Relaxed structures from a DFT study of interstitial H in amorphous InGaZnO4

They can include metastable forms and reference structures, such as a clean host or a free molecule. Learned potentials proposed many of the starting structures, and made any amorphous part.

A periodic cell (Ga24HIn24O96Zn24, charge +1), relaxed in HSE06:
169
Lattice="12.9229 0 0 0 12.9229 0 0 0 12.9229" pbc="T T T"
O 1.306 6.797 0.026
O 5.767 0.731 0.11
O 8.518 8.35 0.127
Ga 7.106 4.944 0.175
Ga 12.805 10.771 0.218
O 9.544 2.69 0.401
H 9.09 1.832 0.619
O 8.905 5.444 0.599
In 3.771 0.482 0.699
O 1.43 4.038 0.676
O 11.378 9.788 0.699
Ga 9.705 7.079 0.928
O 11.029 0.155 0.997
O 8.267 0.385 1.159
Ga 3.235 4.297 1.191
O 6.626 10.643 1.164
O 4.913 8.132 1.292
O 3.474 11.134 1.286
In 6.961 8.632 1.512
Ga 12.909 0.645 1.602
O 0.436 11.75 1.585
O 12.095 2.412 1.702
O 6.959 3.816 1.697
Zn 6.611 1.187 1.831
Ga 1.626 6.995 1.796
O 1.994 0.889 1.914
In 9.189 3.999 2.074
Ga 5.165 11.12 2.12
In 12.906 4.33 2.187
O 3.122 5.955 2.161
Ga 9.684 12.891 2.256
O 10.414 7.649 2.49
Zn 2.116 11.819 2.535
O 5.004 12.896 2.501
O 2.229 8.575 2.571
Zn 10.896 9.582 2.575
O 3.529 3.39 2.773
O 0.345 6.284 2.945
O 7.322 7.212 2.868
Ga 4.043 8.369 2.87
O 10.98 4.515 3.002
O 9.971 11.298 3.074
O 12.593 0.633 3.529
O 9.596 1.399 3.465
O 4.928 9.918 3.458
Ga 6.704 3.696 3.588
O 6.516 1.845 3.699
In 2.125 2.119 3.67
Zn 3.787 5.107 3.813
Zn 11.154 6.413 3.803
In 11.424 2.33 3.897
O 0.483 3.329 3.984
O 8.43 4.266 3.963
O 12.28 9.824 4.042
Zn 1.305 9.364 4.11
O 5.654 4.967 4.283
Ga 6.333 6.691 4.278
O 4.579 7.418 4.342
O 1.726 11.276 4.294
Zn 5.057 0.623 4.364
In 12.546 11.878 4.633
O 7.911 9.762 4.745
Zn 8.144 1.304 4.793
Zn 9.123 11.24 4.776
O 3.239 0.991 4.874
Zn 0.973 6.352 4.871
Zn 5.971 10.153 5.06
O 2.738 5.517 5.425
O 10.306 7.709 5.406
O 12.21 5.694 5.524
O 1.61 8.071 5.545
O 5.072 12.015 5.599
Zn 9.246 3.961 5.674
Ga 8.559 8.318 5.662
Zn 11.415 9.289 5.672
O 11.036 2.909 5.887
O 7.125 7.179 5.851
Zn 3.45 7.39 5.894
O 8.133 12.561 5.87
O 7.805 2.716 6.043
Zn 12.854 3.887 5.983
O 10.842 11.525 5.963
In 2.786 12.207 5.971
O 1.728 3.017 6.435
O 0.604 12.753 6.407
Zn 10.928 6.326 6.827
Ga 2.883 4.369 6.853
O 5.9 9.839 6.99
O 2.501 10.459 6.997
Zn 6.46 11.954 6.951
Zn 1.238 9.046 7.223
O 4.532 3.717 7.339
O 9.658 4.881 7.378
O 12.3 9.598 7.356
O 8.668 8.699 7.494
In 9.379 12.4 7.56
Ga 7.63 2.174 7.725
O 4.088 7.77 7.697
Zn 4.122 9.876 7.718
In 1.003 1.568 7.762
In 6.589 8.058 7.837
In 12.362 11.673 7.796
O 2.929 0.567 7.856
O 6.238 0.975 7.94
In 10.829 2.802 8.133
O 12.744 3.512 8.112
O 9.259 1.444 8.241
In 4.414 1.93 8.335
O 2.308 5.385 8.317
O 12.043 0.858 8.537
O 11.29 7.191 8.477
O 6.822 6.128 8.567
In 10.378 9.091 8.623
Zn 5.709 4.594 8.671
Ga 8.441 5.192 8.74
O 7.607 11.799 8.659
O 10.502 11.217 8.8
O 7.485 3.562 8.93
Ga 2.946 7.027 8.928
O 1.413 8.079 9.011
Zn 0.779 4.624 9.27
O 4.181 10.877 9.385
O 0.863 11.713 9.456
Ga 12.68 7.504 9.618
Ga 6.44 12.87 9.735
In 2.896 12.502 9.804
O 6.292 8.629 9.945
O 1.544 1.445 10.036
O 10.206 3.711 9.996
O 4.739 0.775 10.089
O 4.654 3.564 10.065
Zn 8.297 10.829 10.231
O 8.916 6.056 10.298
O 9.086 9.055 10.34
O 11.922 9.013 10.371
In 12.628 0.43 10.519
O 12.739 5.887 10.505
O 3.738 6.545 10.513
Zn 0.496 10.183 10.494
Ga 5.287 10.04 10.568
O 7.375 1.123 10.78
In 8.739 2.588 10.861
O 1.807 4.274 10.986
Ga 3.619 4.757 10.966
O 6.469 11.395 11.03
In 7.719 7.555 11.054
In 10.687 5.428 11.178
O 10.632 1.272 11.392
In 5.596 2.216 11.571
O 12.008 11.676 11.664
O 7.132 3.639 11.82
O 4.147 9.314 11.833
In 1.788 2.374 11.926
O 2.934 12.304 11.91
In 10.373 9.207 11.96
O 9.127 11.337 11.973
Ga 0.655 5.282 12.21
O 1.268 9.935 12.256
Ga 10.427 12.53 12.263
O 6.456 6.552 12.394
O 10.809 7.13 12.364
In 4.424 7.222 12.443
O 0.123 1.347 12.487
O 11.925 4.24 12.471
Ga 2.964 10.548 12.526
O 3.65 2.436 12.733
O 4.152 5.085 12.704
Ga 11.423 2.407 12.844
Zn 7.29 12.058 12.809

A periodic cell (Ga24HIn24O96Zn24, charge +1), relaxed in r2SCAN:
169
Lattice="12.9229 0 0 0 12.9229 0 0 0 12.9229" pbc="T T T"
Ga 11.202 1.979 0.04
O 5.79 0.72 0.104
O 9.716 3.038 0.081
O 8.527 8.341 0.071
Ga 6.966 4.999 0.208
Ga 12.727 10.786 0.262
In 3.779 0.48 0.677
O 1.587 4.016 0.666
O 11.267 9.837 0.73
O 10.848 0.206 0.849
O 8.692 5.571 0.798
Ga 9.677 7.109 0.985
O 6.437 10.478 0.99
Ga 3.368 4.185 1.204
In 6.773 8.415 1.178
O 4.725 8.074 1.347
O 3.407 11.133 1.285
O 8.044 12.916 1.42
O 0.347 11.776 1.642
Ga 0.105 0.697 1.656
O 12.064 2.346 1.69
O 6.884 3.746 1.671
Ga 1.747 6.946 1.836
O 2.016 0.904 1.901
Zn 6.586 1.179 1.851
In 12.807 4.353 1.937
In 9.165 3.877 1.959
Ga 5.142 11.112 2.059
O 3.195 5.859 2.206
Ga 9.639 12.9 2.248
O 4.976 12.878 2.498
O 10.37 7.654 2.574
Zn 10.917 9.552 2.619
Zn 2.103 11.811 2.552
O 2.204 8.542 2.659
O 3.667 3.29 2.802
O 0.344 6.274 2.815
O 10.944 4.479 2.944
Ga 4.015 8.41 2.965
O 7.232 7.75 3.058
O 10.287 11.451 3.197
O 9.561 1.5 3.36
O 4.761 10.037 3.476
O 12.692 0.716 3.581
Ga 6.713 3.722 3.577
O 6.489 1.866 3.719
In 2.084 2.172 3.688
Zn 3.818 5.004 3.835
Zn 11.099 6.3 3.788
H 7.982 9.103 3.816
In 11.432 2.397 3.861
O 0.489 3.451 3.864
O 8.446 4.291 3.904
O 12.258 9.745 4.096
O 5.702 5.089 4.196
Zn 1.311 9.376 4.179
Zn 5.016 0.672 4.34
Ga 6.314 6.823 4.32
O 1.642 11.287 4.287
O 4.596 7.597 4.505
O 8.317 9.583 4.627
In 12.417 11.872 4.552
Zn 0.989 6.275 4.731
O 3.204 0.997 4.84
Zn 8.136 1.295 4.757
Zn 9.265 11.291 4.815
Zn 5.337 10.216 5.208
O 2.762 5.524 5.383
O 12.256 5.642 5.469
O 10.374 7.477 5.457
Zn 9.261 3.96 5.628
O 1.488 8.005 5.57
Zn 11.675 8.872 5.672
O 4.986 12.117 5.677
Ga 8.697 8.158 5.765
O 8.111 12.519 5.816
O 11.053 2.938 5.866
Zn 12.904 3.861 5.922
O 7.179 7.133 5.916
Zn 3.35 7.392 5.948
O 7.82 2.722 6.007
O 10.836 11.769 6.033
In 2.707 12.253 5.978
O 1.765 3.018 6.36
O 0.624 12.783 6.4
Ga 2.905 4.381 6.828
O 2.616 10.342 6.791
Zn 11.054 6.144 6.881
Zn 6.468 12.008 6.926
O 5.894 9.874 6.96
O 4.584 3.79 7.313
Zn 1.267 9.078 7.258
O 12.312 9.605 7.312
O 9.688 4.819 7.413
O 8.681 8.789 7.483
In 9.37 12.431 7.587
Ga 7.654 2.227 7.715
O 4.136 7.76 7.715
In 12.327 11.716 7.742
In 1.005 1.606 7.755
In 6.586 8.08 7.837
Zn 4.114 9.853 7.808
O 2.934 0.613 7.862
O 6.271 1.008 7.928
In 10.849 2.819 8.148
O 12.784 3.554 8.08
O 9.263 1.473 8.218
In 4.448 1.978 8.332
O 2.3 5.407 8.264
O 11.342 7.194 8.424
O 12.036 0.905 8.514
In 10.419 9.11 8.617
O 7.584 11.787 8.646
Zn 5.78 4.662 8.661
O 6.934 6.222 8.779
O 10.523 11.232 8.827
O 7.488 3.613 8.909
Ga 8.565 5.154 8.867
Ga 2.969 7.007 8.936
O 1.457 8.099 9.007
Zn 0.808 4.638 9.274
O 4.063 10.854 9.421
O 0.845 11.727 9.427
Ga 12.709 7.513 9.594
Ga 6.478 12.914 9.739
In 2.874 12.569 9.825
O 6.299 8.753 9.909
O 4.715 3.549 10.005
O 10.271 3.726 10.037
O 4.753 0.776 10.082
O 1.52 1.487 10.065
Zn 8.13 10.651 10.169
O 9.058 8.955 10.274
O 11.908 8.994 10.365
In 12.595 0.437 10.502
O 12.828 5.933 10.519
O 9 5.986 10.452
O 3.789 6.502 10.497
Zn 0.403 10.257 10.524
Ga 5.204 10.065 10.613
O 7.402 1.19 10.773
O 1.889 4.31 10.962
Ga 3.722 4.708 10.975
In 7.633 7.456 10.954
O 6.409 11.423 11.016
In 8.796 2.647 11.053
O 10.568 1.109 11.27
In 10.781 5.359 11.379
In 5.625 2.226 11.576
O 11.982 11.626 11.646
O 7.068 3.762 11.793
O 4.06 9.302 11.847
In 10.307 9.16 11.949
O 9.023 11.188 11.915
O 2.883 12.309 11.916
In 1.722 2.434 11.984
Ga 10.317 12.383 12.122
Ga 0.868 5.431 12.184
O 1.181 9.931 12.295
O 0.068 1.315 12.492
O 6.356 6.723 12.514
O 10.851 7.143 12.473
In 4.078 7.202 12.517
Ga 2.882 10.551 12.529
O 3.66 2.423 12.702
O 4.299 5.008 12.718
O 12.205 4.631 12.754
Zn 7.226 11.954 12.825
O 1.821 6.859 12.896

A periodic cell (Ga24HIn24O96Zn24, charge +1), relaxed in HSE06:
169
Lattice="12.9229 0 0 0 12.9229 0 0 0 12.9229" pbc="T T T"
O 5.772 0.738 0.103
Ga 11.2 1.965 0.053
O 9.703 2.999 0.123
O 8.521 8.346 0.07
Ga 6.986 5.01 0.203
Ga 12.746 10.772 0.244
In 3.773 0.481 0.663
O 1.573 4.025 0.669
O 11.292 9.821 0.706
O 8.722 5.575 0.769
O 10.864 0.192 0.861
Ga 9.689 7.12 0.967
O 6.433 10.472 1.004
Ga 3.347 4.215 1.209
In 6.776 8.418 1.184
O 4.733 8.061 1.336
O 3.406 11.134 1.276
O 8.057 0.002 1.391
O 0.369 11.772 1.607
Ga 0.094 0.679 1.661
O 12.072 2.335 1.69
O 6.906 3.794 1.674
Ga 1.738 6.943 1.839
O 2.011 0.901 1.898
Zn 6.584 1.15 1.85
In 12.803 4.337 1.94
In 9.172 3.91 1.956
Ga 5.127 11.101 2.059
O 3.191 5.871 2.218
Ga 9.637 12.884 2.244
Zn 2.099 11.815 2.547
O 4.967 12.868 2.489
O 10.392 7.649 2.552
Zn 10.916 9.563 2.606
O 2.206 8.533 2.658
O 3.652 3.308 2.793
O 0.35 6.252 2.821
O 10.951 4.464 2.94
Ga 4.016 8.393 2.953
O 7.228 7.752 3.052
O 10.222 11.408 3.163
O 9.574 1.45 3.385
O 4.76 10.018 3.469
O 12.647 0.675 3.566
Ga 6.729 3.723 3.569
O 6.485 1.869 3.705
In 2.097 2.173 3.655
Zn 3.838 5.014 3.84
Zn 11.126 6.297 3.771
H 7.99 9.101 3.831
In 11.427 2.373 3.856
O 0.484 3.408 3.857
O 8.466 4.256 3.903
O 12.262 9.774 4.1
O 5.724 5.089 4.193
Zn 1.311 9.382 4.168
Zn 4.997 0.677 4.328
Ga 6.318 6.828 4.318
O 1.652 11.297 4.293
O 4.591 7.576 4.489
O 8.331 9.569 4.636
In 12.451 11.876 4.603
Zn 0.994 6.272 4.748
O 3.185 1.006 4.837
Zn 8.131 1.293 4.756
Zn 9.268 11.289 4.811
Zn 5.303 10.237 5.212
O 2.764 5.508 5.393
O 12.263 5.631 5.475
O 10.385 7.485 5.459
Zn 9.273 3.925 5.639
O 1.494 8.013 5.565
Zn 11.679 8.889 5.671
O 4.978 12.131 5.679
Ga 8.705 8.15 5.768
O 8.114 12.511 5.82
O 11.058 2.918 5.859
Zn 12.886 3.838 5.92
O 7.179 7.145 5.91
Zn 3.354 7.382 5.944
O 7.814 2.711 6.011
O 10.843 11.78 6.031
In 2.703 12.271 5.988
O 1.738 3.019 6.404
O 0.623 12.779 6.421
Ga 2.887 4.374 6.842
O 2.63 10.363 6.789
Zn 11.049 6.143 6.879
Zn 6.471 12.013 6.925
O 5.884 9.87 6.96
Zn 1.275 9.093 7.25
O 4.555 3.771 7.331
O 12.321 9.631 7.307
O 9.694 4.81 7.431
O 8.688 8.774 7.486
In 9.371 12.441 7.573
Ga 7.653 2.228 7.72
O 4.111 7.765 7.719
In 0.998 1.604 7.782
In 6.6 8.092 7.834
Zn 4.109 9.851 7.825
In 12.32 11.724 7.761
O 2.929 0.623 7.876
O 6.269 1.015 7.934
O 12.76 3.539 8.112
O 9.271 1.478 8.192
In 10.84 2.825 8.184
In 4.45 1.97 8.341
O 2.292 5.41 8.272
O 11.353 7.22 8.405
O 12.04 0.899 8.538
In 10.417 9.113 8.616
O 7.593 11.81 8.649
Zn 5.766 4.655 8.655
O 6.916 6.224 8.738
Ga 8.531 5.17 8.846
O 10.506 11.227 8.799
O 7.477 3.625 8.888
Ga 2.956 7.01 8.94
O 1.449 8.103 9.004
Zn 0.798 4.644 9.277
O 4.067 10.854 9.438
O 0.85 11.736 9.429
Ga 12.704 7.525 9.589
Ga 6.487 0.002 9.746
In 2.881 12.571 9.829
O 6.311 8.744 9.911
O 4.704 3.554 10.021
O 4.759 0.776 10.079
O 1.523 1.483 10.077
O 10.268 3.708 10.086
Zn 8.156 10.675 10.166
O 9.066 8.966 10.274
O 8.992 5.998 10.424
O 11.905 9.007 10.355
In 12.607 0.442 10.515
O 12.815 5.946 10.514
O 3.765 6.503 10.504
Zn 0.416 10.254 10.513
Ga 5.223 10.064 10.611
O 7.396 1.219 10.762
O 1.87 4.315 10.973
Ga 3.702 4.71 10.981
In 7.651 7.472 10.967
O 6.426 11.423 11.012
In 8.795 2.649 11.104
O 10.57 1.101 11.291
In 10.778 5.375 11.359
In 5.619 2.231 11.574
O 12 11.634 11.643
O 7.066 3.755 11.806
In 10.31 9.167 11.94
O 4.083 9.303 11.85
O 9.05 11.186 11.916
O 2.903 12.303 11.91
In 1.715 2.445 11.984
Ga 10.341 12.378 12.133
Ga 0.852 5.442 12.188
O 1.202 9.932 12.276
O 10.831 7.156 12.437
O 0.066 1.335 12.483
O 6.369 6.72 12.507
In 4.082 7.203 12.511
Ga 2.898 10.549 12.52
O 3.642 2.415 12.688
O 4.273 5.02 12.719
O 12.188 4.669 12.765
Zn 7.238 11.928 12.831
O 1.816 6.855 12.905

A periodic cell (Ga24HIn24O96Zn24, charge -1), relaxed in r2SCAN:
169
Lattice="12.9229 0 0 0 12.9229 0 0 0 12.9229" pbc="T T T"
O 1.888 6.91 0.004
O 5.881 0.652 0.121
O 8.511 8.342 0.129
Ga 6.729 5.062 0.231
Ga 12.692 10.835 0.267
O 10.68 0.278 0.735
In 3.836 0.437 0.686
O 11.258 9.849 0.735
O 1.789 4.031 0.761
O 8.486 5.523 0.862
O 6.357 10.43 0.908
Ga 9.531 7.035 1.052
In 6.743 8.398 1.211
Ga 3.707 4.173 1.285
O 4.66 8.192 1.295
O 3.372 11.094 1.311
O 5.858 4.16 1.623
O 0.292 11.854 1.638
O 8.002 12.64 1.584
Ga 0.143 0.79 1.666
O 11.985 2.368 1.686
O 2.047 0.924 1.922
Zn 6.622 0.993 1.899
In 9.199 3.856 1.889
Ga 1.866 6.907 1.878
In 12.892 4.359 1.971
Ga 5.115 11.025 2.061
O 3.355 5.88 2.234
Ga 9.675 12.663 2.181
Zn 2.073 11.843 2.54
O 4.972 12.809 2.494
O 10.35 7.605 2.578
Zn 10.961 9.452 2.622
O 2.263 8.512 2.714
O 0.436 6.274 2.845
H 9.156 1.887 2.894
O 7.163 7.343 2.882
O 3.676 3.288 2.964
O 10.953 4.505 2.991
Ga 4.082 8.387 2.997
O 10.34 11.342 3.224
Ga 6.441 3.76 3.365
O 9.564 1.217 3.529
O 4.876 9.988 3.52
O 12.658 0.745 3.576
O 6.477 1.873 3.651
In 2.116 2.186 3.775
O 8.164 4.379 3.758
Zn 11.111 6.324 3.815
In 11.442 2.473 3.9
O 0.505 3.455 3.86
Zn 3.779 5.036 3.923
O 12.313 9.738 4.069
Zn 1.324 9.351 4.182
Zn 5.034 0.604 4.337
Ga 6.322 6.668 4.306
O 1.668 11.27 4.271
O 5.624 4.957 4.491
O 4.644 7.519 4.499
In 12.444 11.874 4.519
O 7.959 9.775 4.725
O 3.222 0.91 4.845
Zn 0.963 6.348 4.783
Zn 9.177 11.238 4.785
Zn 7.969 1.324 4.888
Zn 6.023 10.175 5.033
O 10.338 7.714 5.401
O 2.716 5.56 5.451
O 12.22 5.675 5.48
Zn 8.481 4.539 5.615
O 1.564 8.03 5.597
Ga 8.599 8.322 5.643
O 5.094 12.03 5.618
Zn 11.456 9.265 5.714
Zn 0.037 3.91 5.94
O 7.258 7.049 5.87
Zn 3.411 7.41 5.942
O 8.122 12.547 5.852
O 11.396 2.676 5.952
O 10.851 11.489 6.002
In 2.77 12.163 5.957
O 7.777 2.797 6.064
O 1.844 3.019 6.28
O 0.632 12.724 6.372
Ga 2.946 4.384 6.85
Zn 10.941 6.311 6.778
O 5.926 9.807 6.945
O 2.526 10.382 6.934
Zn 6.448 11.952 6.976
O 9.465 5.083 7.161
Zn 1.238 9.015 7.268
O 4.624 3.807 7.358
O 12.315 9.578 7.405
O 8.687 8.794 7.46
In 1.041 1.581 7.631
In 9.366 12.315 7.582
O 4.141 7.755 7.718
Zn 4.157 9.862 7.69
Ga 7.699 2.2 7.75
In 6.639 8.048 7.826
In 12.392 11.677 7.79
O 2.955 0.631 7.867
O 6.292 1.004 7.955
In 10.949 2.664 8.023
O 12.894 3.476 8.112
O 9.298 1.383 8.157
O 2.317 5.359 8.306
In 4.474 1.994 8.379
O 11.295 7.143 8.45
O 12.138 0.845 8.524
In 10.407 9.074 8.64
Zn 5.859 4.671 8.694
O 7.579 11.745 8.661
O 10.553 11.208 8.849
O 7.556 3.604 8.944
Ga 8.76 5.106 8.879
O 7.001 6.234 8.855
Ga 2.951 7.002 8.906
O 1.416 8.046 9.017
Zn 0.817 4.593 9.333
O 4.148 10.916 9.319
O 0.891 11.702 9.482
Ga 12.673 7.444 9.613
O 10.203 3.817 9.658
In 2.916 12.569 9.836
Ga 6.506 12.909 9.759
O 6.359 8.81 9.895
O 4.786 3.55 10.025
O 4.79 0.788 10.122
O 1.632 1.477 10.197
Zn 8.055 10.54 10.175
O 9.072 8.889 10.304
O 3.803 6.532 10.449
O 11.902 8.934 10.419
In 12.711 0.462 10.536
O 9.045 5.917 10.524
Zn 0.373 10.224 10.544
O 12.838 5.888 10.567
Ga 5.188 10.079 10.561
O 7.463 1.203 10.757
In 8.792 2.753 10.881
Ga 3.752 4.738 10.912
In 7.617 7.375 10.89
O 1.935 4.301 10.99
O 6.393 11.425 11.016
O 10.637 1.143 11.171
In 10.805 5.245 11.512
In 5.68 2.207 11.629
O 11.989 11.658 11.634
O 3.997 9.312 11.744
O 7.093 3.724 11.928
O 9.006 11.195 11.872
O 2.949 12.283 11.933
In 10.298 9.052 12.005
Ga 10.292 12.414 11.967
In 1.813 2.473 12.114
Ga 1 5.445 12.236
O 1.154 9.96 12.332
O 6.307 6.801 12.447
O 10.025 3.41 12.522
In 4.078 7.245 12.476
Ga 2.873 10.53 12.544
O 0.097 1.357 12.552
O 4.301 5.07 12.627
O 10.773 7.043 12.582
O 3.787 2.4 12.783
Zn 7.242 11.874 12.823
Ga 11.203 2.03 12.891
O 12.376 4.695 12.85

A periodic cell (Ga24HIn24O96Zn24, charge -1), relaxed in HSE06:
169
Lattice="12.9229 0 0 0 12.9229 0 0 0 12.9229" pbc="T T T"
O 1.899 6.908 0.012
O 5.888 0.684 0.11
Ga 6.802 5.068 0.239
Ga 12.707 10.817 0.249
O 8.575 8.436 0.334
O 10.678 0.272 0.723
In 3.854 0.445 0.663
O 11.287 9.834 0.728
O 1.79 4.029 0.76
O 8.543 5.508 0.883
O 6.328 10.433 0.903
Ga 9.535 7.047 1.125
In 6.749 8.417 1.227
Ga 3.71 4.206 1.282
O 4.682 8.155 1.285
O 3.369 11.093 1.308
Ga 0.139 0.783 1.648
O 5.876 4.195 1.612
O 0.314 11.862 1.59
O 8.004 12.634 1.578
O 11.998 2.36 1.667
O 2.046 0.932 1.904
Zn 6.647 1.012 1.883
In 9.188 3.815 1.933
Ga 1.864 6.904 1.879
In 12.898 4.34 1.983
Ga 5.102 11.036 2.06
O 3.349 5.884 2.243
Ga 9.679 12.649 2.167
Zn 2.066 11.852 2.521
O 4.967 12.822 2.47
O 10.42 7.577 2.623
Zn 10.977 9.448 2.621
O 2.269 8.506 2.713
H 9.184 1.847 2.89
O 3.689 3.305 2.945
O 0.46 6.245 2.862
O 7.151 7.349 2.886
O 10.974 4.456 3.023
Ga 4.089 8.374 2.979
O 10.303 11.31 3.198
Ga 6.453 3.779 3.352
O 12.61 0.704 3.543
O 9.575 1.181 3.53
O 4.886 9.973 3.498
O 6.475 1.887 3.642
In 2.147 2.187 3.721
O 0.519 3.405 3.849
O 8.149 4.439 3.767
Zn 11.174 6.279 3.812
In 11.45 2.443 3.891
Zn 3.789 5.047 3.93
O 12.326 9.772 4.084
Zn 1.332 9.363 4.178
Zn 5.016 0.618 4.314
Ga 6.326 6.672 4.311
O 1.68 11.287 4.262
O 5.629 4.961 4.489
O 4.636 7.509 4.484
In 12.466 11.879 4.548
O 3.204 0.928 4.842
Zn 0.979 6.356 4.805
O 7.947 9.78 4.759
Zn 9.162 11.243 4.759
Zn 7.977 1.318 4.869
Zn 6.008 10.172 5.031
O 10.329 7.772 5.447
O 2.723 5.553 5.466
O 12.234 5.677 5.497
Zn 8.474 4.522 5.616
O 1.574 8.044 5.598
O 5.074 12.043 5.6
Ga 8.59 8.342 5.684
Zn 11.44 9.321 5.728
O 8.111 12.537 5.846
O 11.403 2.653 5.943
Zn 0.026 3.892 5.935
O 7.22 7.101 5.884
Zn 3.416 7.411 5.937
In 2.77 12.172 5.943
O 10.849 11.486 5.993
O 7.807 2.773 6.06
O 1.826 3.029 6.308
O 0.627 12.717 6.38
Zn 10.934 6.35 6.77
Ga 2.927 4.386 6.871
O 5.889 9.822 6.945
O 2.52 10.405 6.925
Zn 6.428 11.969 6.965
O 9.434 5.156 7.126
Zn 1.235 9.026 7.271
O 4.596 3.801 7.384
O 12.321 9.599 7.42
O 8.66 8.809 7.504
In 1.046 1.571 7.625
In 9.339 12.273 7.566
Ga 7.707 2.178 7.742
O 4.103 7.765 7.726
Zn 4.13 9.874 7.713
In 6.61 8.07 7.812
In 12.389 11.673 7.806
O 2.952 0.65 7.881
O 6.285 1.006 7.947
In 10.965 2.584 8.007
O 9.299 1.336 8.113
O 12.886 3.428 8.14
O 2.293 5.363 8.32
In 4.48 1.993 8.388
O 12.161 0.816 8.533
O 11.295 7.166 8.451
Zn 5.857 4.67 8.696
In 10.383 9.061 8.677
O 7.561 11.744 8.663
O 10.531 11.184 8.825
O 7.54 3.612 8.891
Ga 8.808 5.049 8.851
O 6.969 6.261 8.86
Ga 2.927 7.003 8.916
O 1.394 8.041 9.028
Zn 0.789 4.588 9.339
O 4.122 10.918 9.345
O 0.891 11.702 9.488
O 10.162 3.755 9.565
Ga 12.652 7.448 9.633
In 2.915 12.58 9.845
Ga 6.512 12.915 9.764
O 6.342 8.826 9.875
O 4.78 3.558 10.04
O 4.8 0.795 10.115
O 1.642 1.461 10.227
Zn 8.033 10.516 10.172
O 9.033 8.848 10.347
O 11.872 8.932 10.436
In 12.726 0.458 10.546
O 9.065 5.881 10.487
O 3.789 6.53 10.45
Zn 0.359 10.215 10.538
O 12.808 5.884 10.577
Ga 5.184 10.089 10.567
O 7.462 1.238 10.725
In 7.568 7.298 10.765
In 8.805 2.76 10.871
Ga 3.734 4.738 10.918
O 1.918 4.303 11.001
O 6.395 11.43 11.015
O 10.651 1.119 11.164
In 5.691 2.226 11.623
In 10.794 5.287 11.573
O 12.005 11.66 11.631
O 4.014 9.31 11.756
O 7.113 3.732 11.918
O 9.02 11.188 11.857
O 2.987 12.277 11.933
In 10.242 9.054 12.047
Ga 10.309 12.401 11.96
In 1.818 2.476 12.121
Ga 1.003 5.451 12.252
O 1.173 9.963 12.311
O 10.089 3.422 12.422
O 6.374 6.8 12.42
O 0.098 1.376 12.536
In 4.096 7.243 12.467
Ga 2.885 10.53 12.542
O 4.285 5.092 12.623
O 10.723 7.065 12.602
O 3.786 2.398 12.763
Zn 7.25 11.854 12.831
Ga 11.198 2.022 12.883
O 12.375 4.778 12.91
